Relaxed point defects in VReCo2B2 (Pmn21)

Each is one defect in a periodic cell, named by the atoms that it adds and removes. Nearby atoms may have rearranged, and its site needn't be the most stable one. Unless it was free, the lattice is the bulk crystal's, which may come from another functional.

Cu in place of one V atom (B32Co32CuRe16V15), relaxed in r2SCAN:
96
Lattice="6.3048 -5.618 -6.4409 6.3048 5.618 -6.4409 6.3048 5.618 6.4409" pbc="T T T"
B 12.61 0.122 -10.486
Co 12.61 2.22 -10.051
Co 11.038 0.567 -9.29
B 11.015 2.684 -8.853
B 14.204 2.684 -8.853
V 9.459 -1.246 -8.538
Re 9.453 1.557 -7.533
Re 12.61 1.563 -7.517
B 7.879 -0.12 -7.267
B 11.035 -0.109 -7.271
Co 7.888 -2.18 -6.826
Co 7.879 3.441 -6.829
Co 11.035 3.436 -6.836
Co 14.184 3.436 -6.836
Co 6.305 -0.562 -6.057
Co 9.461 -0.55 -6.07
Co 6.305 5.07 -6.061
Co 9.464 5.065 -6.06
Co 15.755 5.065 -6.06
Co 12.61 5.086 -6.044
B 6.305 -2.683 -5.624
B 9.466 -2.697 -5.622
B 6.305 2.931 -5.622
B 9.468 2.935 -5.643
B 12.61 2.94 -5.617
B 15.751 2.935 -5.643
V 11.041 1.248 -5.316
V 7.882 1.253 -5.326
Re 4.689 -1.554 -4.321
Re 7.921 -1.554 -4.321
Re 11.026 4.047 -4.292
Re 14.193 4.047 -4.292
Re 4.731 4.062 -4.308
Re 7.879 4.062 -4.308
B 6.305 0.11 -4.072
B 9.467 0.118 -4.05
B 12.61 0.116 -4.046
B 9.458 5.728 -4.046
B 12.61 5.722 -4.048
B 15.761 5.728 -4.046
Co 6.305 2.177 -3.613
Co 9.437 2.165 -3.605
Co 12.61 2.177 -3.603
Co 9.476 7.783 -3.615
Co 12.61 7.797 -3.605
Co 15.744 7.783 -3.615
Co 4.742 0.537 -2.843
Co 7.868 0.537 -2.843
Co 11.035 0.556 -2.841
Co 7.876 6.185 -2.849
Co 11.039 6.165 -2.841
Co 14.18 6.165 -2.841
B 4.736 2.704 -2.4
B 7.873 2.704 -2.4
B 11.028 2.688 -2.395
B 14.191 2.688 -2.395
B 11.036 8.312 -2.4
B 14.183 8.312 -2.4
Cu 6.305 -1.299 -2.126
V 3.149 -1.248 -2.098
V 9.46 -1.248 -2.098
V 6.305 4.38 -2.102
V 9.455 4.372 -2.098
V 12.61 4.363 -2.098
Re 3.162 1.554 -1.083
Re 6.305 1.572 -1.079
Re 9.448 1.554 -1.083
Re 12.61 1.562 -1.078
Re 9.462 7.175 -1.093
Re 12.61 7.175 -1.079
B 1.581 -0.113 -0.823
B 4.736 -0.119 -0.825
B 7.874 -0.119 -0.825
B 11.029 -0.113 -0.823
B 7.879 5.509 -0.83
B 11.035 5.498 -0.826
Co 4.736 3.444 -0.389
Co 7.873 3.444 -0.389
Co 11.027 3.438 -0.385
Co 11.036 9.059 -0.389
Co 6.305 5.07 0.375
Co 9.453 5.068 0.371
B 6.305 2.928 0.829
B 9.448 2.921 0.819
V 1.582 1.249 1.119
V 4.733 1.243 1.12
V 7.876 1.243 1.12
V 11.028 1.249 1.119
V 7.873 6.866 1.125
V 11.032 6.871 1.115
Re 4.728 4.06 2.133
Re 7.882 4.06 2.133
B 9.447 5.736 2.391
Co 9.477 7.783 2.836
Co 7.88 6.174 3.6
V 6.305 4.376 4.346

Cu in place of one Re atom (B32Co32CuRe15V16, net moment 2 μB), relaxed in r2SCAN:
96
Lattice="6.3048 -5.618 -6.4409 6.3048 5.618 -6.4409 6.3048 5.618 6.4409" pbc="T T T"
B 12.61 0.127 -10.47
Co 12.61 2.183 -10.019
Co 11.035 0.573 -9.256
B 11.014 2.684 -8.834
B 14.205 2.684 -8.834
V 9.46 -1.247 -8.532
Re 9.408 1.55 -7.524
Cu 12.61 1.55 -7.545
B 7.878 -0.124 -7.268
B 11.015 -0.093 -7.274
Co 7.878 -2.187 -6.831
Co 7.872 3.449 -6.829
Co 11.081 3.39 -6.832
Co 14.138 3.39 -6.832
Co 6.305 -0.553 -6.071
Co 9.447 -0.572 -6.055
Co 9.477 5.045 -6.069
Co 15.742 5.045 -6.069
Co 6.305 5.073 -6.065
Co 12.61 5.067 -6.064
B 6.305 -2.693 -5.624
B 9.458 -2.695 -5.62
B 6.305 2.928 -5.621
B 9.453 2.928 -5.636
B 15.767 2.928 -5.636
B 12.61 2.967 -5.56
V 7.879 1.248 -5.315
V 11.012 1.244 -5.328
Re 4.738 -1.568 -4.308
Re 7.872 -1.568 -4.308
Re 4.744 4.066 -4.305
Re 7.865 4.066 -4.305
Re 11.038 4.06 -4.298
Re 14.181 4.06 -4.298
B 9.454 0.105 -4.05
B 12.61 0.127 -4.06
B 12.61 5.738 -4.055
B 6.305 0.112 -4.047
B 9.446 5.739 -4.034
B 15.773 5.739 -4.034
Co 6.305 2.176 -3.605
Co 9.458 2.183 -3.618
Co 12.61 2.167 -3.615
Co 9.461 7.803 -3.613
Co 12.61 7.796 -3.609
Co 15.758 7.803 -3.613
Co 11.028 0.555 -2.852
Co 11.035 6.167 -2.855
Co 14.184 6.167 -2.855
Co 4.728 0.553 -2.845
Co 7.881 0.553 -2.845
Co 7.879 6.191 -2.816
B 4.727 2.694 -2.403
B 7.882 2.694 -2.403
B 11.033 2.689 -2.406
B 14.186 2.689 -2.406
B 11.039 8.318 -2.409
B 14.181 8.318 -2.409
V 3.157 -1.259 -2.097
V 9.453 -1.259 -2.097
V 6.305 -1.241 -2.099
V 6.305 4.364 -2.097
V 9.455 4.371 -2.091
V 12.61 4.369 -2.107
Re 3.152 1.556 -1.087
Re 6.305 1.56 -1.086
Re 9.457 1.556 -1.087
Re 12.61 1.558 -1.085
Re 9.506 7.168 -1.083
Re 12.61 7.179 -1.09
B 1.583 -0.116 -0.83
B 4.735 -0.114 -0.83
B 7.875 -0.114 -0.83
B 11.027 -0.116 -0.83
B 7.899 5.525 -0.833
B 11.037 5.494 -0.827
Co 4.729 3.448 -0.388
Co 7.881 3.448 -0.388
Co 11.037 3.431 -0.391
Co 11.043 9.067 -0.388
Co 6.305 5.119 0.339
Co 9.467 5.046 0.386
B 6.305 2.934 0.808
B 9.456 2.923 0.821
V 1.582 1.242 1.114
V 4.731 1.249 1.12
V 7.878 1.249 1.12
V 11.028 1.242 1.114
V 7.903 6.862 1.113
V 11.036 6.866 1.126
Re 4.749 4.063 2.13
Re 7.86 4.063 2.13
B 9.461 5.723 2.391
Co 9.457 7.801 2.823
Co 7.886 6.173 3.589
V 6.305 4.38 4.339

Cu in place of one Co atom (B32Co31CuRe16V16), relaxed in r2SCAN:
96
Lattice="6.3048 -5.618 -6.4409 6.3048 5.618 -6.4409 6.3048 5.618 6.4409" pbc="T T T"
B 12.61 0.055 -10.513
Cu 12.61 2.195 -10.051
Co 11.048 0.551 -9.29
B 11.006 2.714 -8.803
B 14.213 2.714 -8.803
V 9.468 -1.24 -8.543
Re 9.466 1.56 -7.527
Re 12.61 1.566 -7.492
B 7.885 -0.111 -7.271
B 11.039 -0.117 -7.265
Co 7.899 -2.176 -6.833
Co 7.88 3.438 -6.833
Co 11.032 3.445 -6.82
Co 14.187 3.445 -6.82
Co 6.305 -0.555 -6.071
Co 9.461 -0.55 -6.068
Co 6.305 5.061 -6.072
Co 9.453 5.065 -6.067
Co 12.61 5.064 -6.058
Co 15.766 5.065 -6.067
B 6.305 -2.664 -5.671
B 9.466 -2.697 -5.623
B 6.305 2.919 -5.626
B 9.457 2.92 -5.627
B 12.61 2.936 -5.61
B 15.762 2.92 -5.627
V 7.879 1.246 -5.321
V 11.036 1.248 -5.316
Re 4.708 -1.55 -4.324
Re 7.902 -1.55 -4.324
Re 4.722 4.054 -4.31
Re 7.887 4.054 -4.31
Re 11.026 4.06 -4.303
Re 14.193 4.06 -4.303
B 6.305 0.102 -4.05
B 9.455 0.113 -4.046
B 12.61 0.113 -4.044
B 9.457 5.733 -4.048
B 12.61 5.731 -4.042
B 15.762 5.733 -4.048
Co 6.305 2.175 -3.611
Co 9.455 2.174 -3.608
Co 12.61 2.182 -3.604
Co 9.438 7.792 -3.609
Co 12.61 7.794 -3.608
Co 15.781 7.792 -3.609
Co 4.733 0.551 -2.843
Co 7.876 0.551 -2.843
Co 11.033 0.557 -2.843
Co 7.866 6.169 -2.849
Co 11.029 6.177 -2.843
Co 14.19 6.177 -2.843
B 4.731 2.691 -2.404
B 7.878 2.691 -2.404
B 11.03 2.695 -2.406
B 14.189 2.695 -2.406
B 11.029 8.308 -2.406
B 14.19 8.308 -2.406
V 3.143 -1.24 -2.094
V 6.305 -1.245 -2.087
V 9.467 -1.24 -2.094
V 6.305 4.367 -2.099
V 9.447 4.378 -2.102
V 12.61 4.371 -2.097
Re 3.156 1.559 -1.086
Re 6.305 1.559 -1.082
Re 9.454 1.559 -1.086
Re 12.61 1.564 -1.083
Re 9.448 7.178 -1.086
Re 12.61 7.177 -1.086
B 1.572 -0.118 -0.834
B 4.728 -0.115 -0.822
B 7.881 -0.115 -0.822
B 11.038 -0.118 -0.834
B 7.876 5.501 -0.824
B 11.03 5.507 -0.83
Co 4.731 3.439 -0.389
Co 7.878 3.439 -0.389
Co 11.015 3.442 -0.392
Co 11.034 9.056 -0.392
Co 6.305 5.063 0.379
Co 9.453 5.068 0.373
B 6.305 2.925 0.822
B 9.449 2.921 0.818
V 1.601 1.235 1.099
V 4.732 1.247 1.125
V 7.878 1.247 1.125
V 11.009 1.235 1.099
V 7.878 6.866 1.125
V 11.035 6.864 1.12
Re 4.727 4.056 2.136
Re 7.883 4.056 2.136
B 9.459 5.731 2.395
Co 9.46 7.792 2.833
Co 7.881 6.175 3.598
V 6.305 4.367 4.338

Cu in place of one B atom (B31Co32CuRe16V16), relaxed in r2SCAN:
96
Lattice="6.3048 -5.618 -6.4409 6.3048 5.618 -6.4409 6.3048 5.618 6.4409" pbc="T T T"
B 12.61 0.136 -10.479
Co 12.61 2.176 -9.892
Co 11.018 0.536 -9.269
B 11.02 2.697 -8.816
B 14.199 2.697 -8.816
V 9.464 -1.244 -8.544
Re 12.61 1.539 -7.495
Re 9.456 1.564 -7.524
B 7.884 -0.094 -7.282
B 11.034 -0.118 -7.259
Co 7.963 -2.144 -6.931
Co 7.876 3.449 -6.833
Co 11.04 3.439 -6.83
Co 14.179 3.439 -6.83
Co 6.305 -0.512 -6.07
Co 9.46 -0.535 -6.062
Co 6.305 5.084 -6.069
Co 9.467 5.051 -6.069
Co 12.61 5.069 -6.066
Co 15.752 5.051 -6.069
Cu 6.305 -2.813 -5.597
B 9.451 -2.697 -5.617
B 6.305 2.934 -5.623
B 9.456 2.928 -5.625
B 12.61 2.921 -5.626
B 15.763 2.928 -5.625
V 11.028 1.248 -5.319
V 7.876 1.257 -5.317
Re 4.676 -1.53 -4.272
Re 7.934 -1.53 -4.272
Re 4.737 4.059 -4.309
Re 7.872 4.059 -4.309
Re 11.04 4.06 -4.316
Re 14.18 4.06 -4.316
B 6.305 0.097 -4.045
B 9.453 0.133 -4.05
B 12.61 0.107 -4.049
B 9.478 5.71 -4.032
B 12.61 5.732 -4.049
B 15.741 5.71 -4.032
Co 6.305 2.182 -3.608
Co 9.448 2.185 -3.613
Co 12.61 2.171 -3.627
Co 9.451 7.788 -3.609
Co 12.61 7.804 -3.616
Co 15.768 7.788 -3.609
Co 11.022 0.554 -2.863
Co 4.733 0.568 -2.838
Co 7.876 0.568 -2.838
Co 7.897 6.154 -2.828
Co 11.041 6.178 -2.849
Co 14.178 6.178 -2.849
B 4.73 2.699 -2.4
B 7.879 2.699 -2.4
B 11.026 2.692 -2.439
B 14.193 2.692 -2.439
B 11.032 8.313 -2.406
B 14.187 8.313 -2.406
V 3.153 -1.243 -2.098
V 6.305 -1.233 -2.095
V 9.457 -1.243 -2.098
V 6.305 4.371 -2.091
V 9.451 4.374 -2.103
V 12.61 4.363 -2.099
Re 12.61 1.519 -1.192
Re 3.158 1.553 -1.087
Re 6.305 1.565 -1.083
Re 9.452 1.553 -1.087
Re 9.458 7.182 -1.083
Re 12.61 7.19 -1.091
B 1.579 -0.11 -0.836
B 4.732 -0.111 -0.826
B 7.877 -0.111 -0.826
B 11.031 -0.11 -0.836
B 7.881 5.5 -0.818
B 11.03 5.524 -0.841
Co 10.951 3.474 -0.49
Co 4.724 3.437 -0.382
Co 7.886 3.437 -0.382
Co 11.039 9.067 -0.393
Co 6.305 5.054 0.388
Co 9.454 5.083 0.379
B 6.305 2.932 0.821
B 9.463 2.921 0.824
V 1.66 1.168 1.148
V 4.733 1.248 1.121
V 7.876 1.248 1.121
V 10.949 1.168 1.148
V 7.886 6.866 1.122
V 11.039 6.875 1.124
Re 4.717 4.057 2.136
Re 7.893 4.057 2.136
B 9.461 5.751 2.391
Co 9.466 7.802 2.827
Co 7.892 6.172 3.578
V 6.305 4.367 4.338
